Relaxed structures: amorphous Fe71Ni14Y8Zr7

A learned potential made each cell by melting and quenching, and DFT then relaxed it at 0 K.

A cell of the glass, with its volume free (Fe71Ni14Y8Zr7), relaxed in r2SCAN:
100
Lattice="11.1789 0 0 0 11.1789 0 0 0 11.1789" pbc="T T T"
Fe 10.697 3.306 0.058
Fe 6.97 9.614 0.059
Fe 6.054 1.581 0.238
Fe 8.295 2.588 0.169
Y 7.719 6.778 0.455
Fe 0.688 7.644 0.49
Ni 0.865 0.684 0.754
Ni 4.657 3.567 0.808
Ni 4.786 6.12 0.772
Fe 8.323 0.207 0.994
Ni 1.912 9.737 1.262
Y 3.198 1.442 1.527
Ni 6.784 4.133 1.521
Fe 5.352 8.354 1.51
Fe 10.585 10.055 1.62
Fe 10.183 1.656 1.839
Fe 2.73 7.287 1.897
Fe 10.075 7.546 2.074
Fe 0.86 5.858 2.298
Ni 8.224 9.176 2.263
Fe 0.945 3.072 2.408
Zr 6.212 10.914 2.544
Fe 7.878 2.136 2.595
Fe 5.571 2.386 2.745
Y 9.488 4.58 2.667
Fe 6.512 6.049 2.889
Y 3.654 4.537 3.019
Fe 0.96 8.421 3.096
Fe 9.094 0.219 3.401
Fe 4.474 7.114 3.37
Zr 3.498 9.55 3.375
Zr 0.848 0.105 3.613
Fe 8.367 7.287 3.857
Fe 6.224 8.426 3.966
Fe 6.838 3.947 4.064
Fe 4.301 0.985 4.18
Fe 10.054 9.133 4.167
Fe 11.002 6.705 4.343
Fe 1.034 4.557 4.358
Fe 10.953 2.383 4.464
Fe 2.347 2.386 4.574
Fe 2.387 6.762 4.608
Fe 7.879 9.965 4.826
Fe 6.938 1.283 4.863
Fe 8.746 2.839 5.169
Fe 4.847 3.004 5.25
Fe 5.547 10.418 5.337
Zr 5.359 5.956 5.51
Fe 8.072 5.468 5.588
Fe 9.901 0.213 5.703
Fe 3.052 11.035 5.732
Fe 10.304 4.599 5.844
Fe 4.124 8.503 5.799
Fe 3.026 4.525 5.86
Ni 9.642 7.191 6.028
Ni 1.03 0.974 6.229
Fe 7.297 7.981 6.244
Y 0.998 8.923 6.323
Fe 6.844 3.506 6.479
Fe 1.119 3.354 6.637
Fe 0.925 5.901 6.684
Ni 9.287 9.376 6.813
Fe 5.673 1.367 6.994
Fe 3.287 2.063 7.045
Ni 10.331 2.288 6.965
Fe 3.21 6.647 7.095
Fe 7.124 10.322 7.217
Fe 8.143 1.366 7.283
Fe 4.776 4.001 7.612
Fe 4.463 10.455 7.561
Fe 8.848 4.061 7.657
Fe 5.42 8.162 7.746
Ni 10.909 0.158 8.048
Fe 2.274 10.932 8.013
Zr 6.849 5.875 8.234
Fe 2.458 4.521 8.32
Fe 3.165 8.584 8.557
Y 9.911 7.072 8.691
Fe 11.144 4.418 8.777
Fe 6.846 2.943 8.952
Fe 1.545 6.792 9.028
Ni 7.582 8.429 9.04
Fe 9.138 10.22 8.991
Fe 4.73 1.217 9.149
Fe 9.527 2.293 9.174
Fe 4.146 6.076 9.273
Ni 5.955 10.242 9.27
Y 1.432 1.915 9.43
Fe 7.559 0.686 9.675
Fe 4.175 3.366 9.789
Zr 0.769 9.69 9.96
Fe 8.686 4.547 10.051
Fe 5.424 7.906 10.176
Fe 6.052 4.707 10.443
Fe 10.067 0.571 10.694
Fe 3.032 7.787 10.814
Zr 3.951 10.223 10.819
Ni 10.508 5.772 11.14
Fe 9.449 8.97 11.066
Y 2.123 4.897 11.173

A cell of the glass, with its volume free (Fe71Ni14Y8Zr7), relaxed in r2SCAN:
100
Lattice="11.1786 0 0 0 11.1786 0 0 0 11.1786" pbc="T T T"
Zr 4.437 9.613 0.105
Ni 10.912 11.077 0.152
Fe 4.422 3.171 0.303
Fe 5.822 0.962 0.38
Ni 7.407 5.72 0.399
Fe 10.957 8.617 0.365
Fe 2.058 7.609 0.518
Fe 6.904 3.46 0.551
Fe 0.314 5.17 0.743
Fe 8.942 9.673 0.909
Fe 2.131 3.348 1.02
Fe 9.618 6.757 1.214
Fe 7.147 7.943 1.225
Fe 1.778 10.043 1.178
Fe 3.445 1.127 1.315
Zr 9.131 1.417 1.383
Ni 9.183 4.152 1.371
Y 4.695 6.159 1.438
Fe 0.912 1.317 1.754
Fe 6.917 10.445 1.792
Fe 0.059 3.498 2.535
Fe 3.228 8.478 2.593
Ni 10.739 10.581 2.555
Fe 4.612 10.727 2.604
Fe 0.625 8.381 2.7
Y 6.053 2.099 2.935
Y 1.962 5.758 3.023
Ni 5.723 8.454 3.013
Ni 10.307 5.659 3.154
Fe 2.522 2.511 3.324
Y 7.444 5.453 3.288
Ni 8.866 2.811 3.483
Y 8.815 8.525 3.503
Fe 8.574 0.321 3.723
Zr 2.137 10.844 3.723
Fe 6.405 10.498 4.235
Zr 11.101 1.554 4.317
Ni 4.209 7.005 4.468
Fe 11.163 7.059 4.85
Fe 2.061 8.354 4.755
Fe 4.256 9.435 4.761
Fe 4.449 0.806 4.875
Fe 10.16 4.075 4.99
Fe 10.912 9.746 4.95
Fe 1.378 4.022 5.056
Y 4.43 4.105 5.235
Ni 7.6 3.563 5.305
Ni 9.039 6.013 5.461
Ni 6.75 1.37 5.635
Fe 2.492 1.913 5.741
Zr 6.388 7.998 5.755
Fe 8.176 10.42 5.826
Fe 2.43 6.282 5.946
Ni 9.368 1.428 6.106
Fe 9.285 8.106 6.4
Fe 2.838 10.637 6.383
Ni 0.676 0.288 6.472
Fe 0.158 5.522 6.747
Fe 7.157 5.517 6.668
Fe 0.769 8.347 6.745
Fe 5.565 10.458 6.68
Fe 0.422 2.815 6.861
Fe 3.494 8.353 6.971
Fe 4.674 1.432 7.345
Fe 6.292 3.278 7.31
Fe 10.058 10.254 7.287
Zr 9.02 3.655 7.52
Fe 2.286 4.237 7.471
Fe 7.629 1.022 7.822
Zr 4.725 6.014 7.843
Fe 2.308 1.296 8.108
Fe 7.706 9.724 8.052
Fe 9.44 6.131 8.156
Fe 1.776 6.656 8.289
Fe 7.397 7.374 8.262
Fe 5.405 8.732 8.537
Fe 3.795 10.447 8.535
Fe 10.308 8.184 8.596
Fe 4.17 3.422 8.712
Y 10.619 1.271 8.943
Fe 0.164 4.445 8.991
Fe 5.906 11.156 9.15
Fe 7.222 5.056 9.166
Y 1.409 9.559 9.288
Fe 6.267 2.512 9.522
Fe 1.97 3.017 9.716
Fe 3.615 7.426 9.781
Fe 9.497 9.984 9.777
Fe 4.001 1.254 9.941
Fe 0.196 6.676 10.134
Fe 8.599 2.863 10.158
Ni 5.183 4.976 10.274
Fe 6.056 7.211 10.264
Fe 8.689 7.508 10.312
Fe 7.913 0.52 10.364
Fe 9.427 5.075 10.368
Fe 2.588 5.249 10.395
Fe 7.045 9.435 10.444
Fe 1.826 0.856 10.734
Fe 11.059 2.949 11.161

A cell of the glass, with its volume free (Fe71Ni14Y8Zr7), relaxed in r2SCAN:
100
Lattice="11.1678 0 0 0 11.1678 0 0 0 11.1678" pbc="T T T"
Ni 11.161 3.505 0.182
Fe 6.823 9.44 0.225
Fe 8.044 0.541 0.4
Zr 6.745 4.828 0.368
Zr 8.619 7.442 0.377
Fe 2.373 9.914 0.447
Fe 2.287 2.832 0.477
Fe 0.068 8.834 0.566
Fe 8.927 2.807 0.807
Y 0.017 0.691 0.938
Ni 4.638 2.766 1.19
Ni 3.708 4.893 1.225
Fe 5.717 7.228 1.307
Fe 9.512 5.067 1.453
Zr 2.653 7.396 1.545
Fe 6.753 2.248 1.812
Fe 9.018 9.854 1.807
Fe 2.728 0.662 1.861
Zr 1.098 4.857 2.065
Fe 10.712 7.171 2.114
Fe 4.44 9.602 2.133
Fe 6.673 11.002 2.366
Fe 8.761 1.114 2.643
Fe 7.092 8.682 2.739
Fe 1.331 9.578 2.721
Ni 2.897 3.114 2.817
Fe 10.343 3.066 2.847
Fe 7.812 6.311 2.829
Fe 4.627 1.155 3.098
Fe 8.206 3.832 3.156
Y 5.371 4.555 3.433
Ni 10.456 10.656 3.511
Ni 5.214 7.364 3.606
Fe 10.1 5.532 3.778
Fe 3.072 5.875 3.874
Fe 1.05 7.065 3.988
Fe 3.216 8.301 4.116
Fe 3.04 10.662 4.19
Y 1.073 1.499 4.3
Zr 9.683 8.242 4.286
Fe 5.482 10.233 4.361
Fe 8.051 10.437 4.419
Fe 1.215 4.444 4.651
Ni 9.45 1.428 4.79
Y 6.739 1.813 4.87
Fe 3.592 2.706 4.978
Fe 6.658 8.305 5.147
Ni 10.162 3.705 5.239
Ni 1.165 9.282 5.207
Y 7.754 5.675 5.843
Fe 4.372 0.69 5.918
Fe 10.427 10.563 5.903
Ni 3.222 4.711 5.951
Fe 11.114 6.055 5.964
Fe 4.746 6.507 6.053
Ni 2.271 7.01 6.174
Zr 3.88 9.229 6.541
Ni 8.351 9.233 6.518
Fe 10.516 1.937 6.746
Fe 5.426 3.882 6.719
Ni 8.358 2.934 6.76
Fe 6.376 10.53 6.809
Ni 8.452 0.518 6.9
Fe 1.063 3.696 6.996
Fe 9.824 7.618 7.224
Y 1.654 0.41 7.348
Fe 3.533 2.629 7.369
Fe 9.799 4.752 7.548
Fe 6.319 7.805 7.468
Fe 1.067 8.707 7.609
Fe 6.42 1.844 7.887
Fe 2.884 5.153 8.198
Fe 9.981 10.162 8.17
Fe 4.437 0.519 8.342
Fe 0.746 6.427 8.296
Fe 5.588 5.636 8.359
Fe 3.873 7.487 8.546
Fe 7.384 4.037 8.584
Fe 8.255 6.341 8.86
Fe 7.988 8.783 8.965
Fe 5.513 9.521 8.976
Fe 1.843 2.858 9.197
Fe 3.039 9.812 9.17
Fe 7.379 11.141 9.229
Y 9.709 1.84 9.294
Fe 0.111 4.416 9.259
Fe 10.457 8.055 9.475
Zr 4.5 3.42 9.739
Fe 0.67 10.151 9.773
Fe 6.259 7.343 9.992
Fe 1.848 7.807 10.064
Fe 2.379 0.779 10.222
Fe 9.078 4.614 10.27
Fe 7.017 2.407 10.381
Fe 2.093 5.17 10.51
Fe 4.246 6.171 10.529
Fe 9.353 10.035 10.513
Fe 4.346 8.608 10.909
Fe 11.142 6.267 11.009
Y 5.005 0.37 11.152

A cell of the glass, with its volume free (Fe71Ni14Y8Zr7), relaxed in r2SCAN:
100
Lattice="11.176 0 0 0 11.176 0 0 0 11.176" pbc="T T T"
Ni 0.086 3.669 0.123
Fe 10.143 9.178 0.065
Fe 0.94 10.566 0.185
Fe 6.83 5.644 0.384
Ni 8.534 7.497 0.385
Fe 9.748 5.486 0.627
Fe 6.176 3.221 1.049
Y 1.925 5.526 1.034
Y 5.491 0.292 1.135
Fe 0.992 1.713 1.074
Ni 4.255 7.163 1.138
Ni 0.025 7.445 1.131
Fe 7.931 1.52 1.334
Fe 3.503 2.774 1.291
Fe 10.086 0.19 1.384
Fe 2.192 8.473 1.63
Fe 9.825 2.787 1.781
Ni 8.283 9.876 1.804
Fe 2.411 11.006 2.174
Fe 8.163 4.624 2.256
Fe 4.271 9.309 2.389
Y 6.512 7.593 2.536
Ni 0.805 3.461 2.669
Fe 0.37 9.711 2.731
Fe 10.625 5.308 2.876
Y 4.872 4.788 3.079
Zr 9.534 7.734 3.092
Fe 4.911 2.139 3.195
Fe 11.165 1.184 3.325
Fe 1.048 7.217 3.345
Fe 2.411 1.975 3.361
Fe 6.915 10.565 3.542
Fe 8.709 1.084 3.584
Fe 3.544 7.16 3.618
Fe 7.209 2.896 3.676
Fe 3.984 0.118 3.961
Fe 9.794 3.382 4.154
Fe 1.943 4.97 4.173
Fe 2.577 9.229 4.287
Fe 9.7 10.239 4.264
Fe 5.25 9.309 4.602
Fe 1.361 11.161 4.88
Ni 5.681 6.88 5.149
Fe 7.498 8.441 5.072
Fe 0.252 8.74 5.099
Ni 5.913 1.342 5.161
Fe 0.805 2.866 5.209
Fe 10.899 5.951 5.188
Y 8.023 5.382 5.254
Ni 10.229 1.253 5.568
Fe 1.93 7.109 5.575
Zr 3.398 2.664 5.74
Fe 5.694 3.853 5.756
Fe 3.836 5.539 5.822
Ni 8.109 2.487 5.947
Ni 9.501 7.855 5.971
Zr 7.729 10.966 6.095
Fe 3.968 8.114 6.194
Fe 10.226 3.807 6.565
Fe 1.418 5.034 6.716
Fe 10.579 10.384 6.714
Zr 4.108 10.872 6.68
Fe 6.055 8.955 7.049
Fe 1.822 9.331 7.025
Fe 1.349 0.738 7.208
Fe 0.327 7.445 7.444
Zr 6.006 2.067 7.747
Fe 9.76 5.872 7.653
Fe 2.796 6.893 7.842
Fe 10.417 1.779 7.867
Ni 1.324 3.1 7.925
Y 6.019 6.355 7.896
Fe 8.375 3.354 8.371
Zr 3.726 4.38 8.39
Fe 8.6 0.584 8.456
Fe 3.2 1.707 8.524
Y 8.835 8.617 8.494
Fe 4.07 8.927 8.612
Fe 6.641 10.582 8.691
Fe 10.917 10.638 9.119
Fe 2.322 10.663 9.06
Fe 10.513 4.026 9.181
Fe 1.268 5.478 9.174
Fe 4.681 0.079 9.545
Fe 8.372 5.69 9.631
Fe 0.881 1.493 9.711
Fe 6.397 4.095 9.677
Fe 10.528 6.718 9.917
Zr 1.47 8.284 9.899
Ni 3.749 6.886 10.021
Fe 7.085 1.656 10.198
Fe 4.702 2.461 10.315
Fe 9.71 1.659 10.411
Fe 2.287 3.291 10.385
Y 6.105 8.513 10.6
Fe 8.323 10.72 10.686
Fe 2.933 0.894 10.993
Fe 8.394 3.631 11.021
Fe 4.526 4.856 11.127
Ni 3.478 9.648 11.144
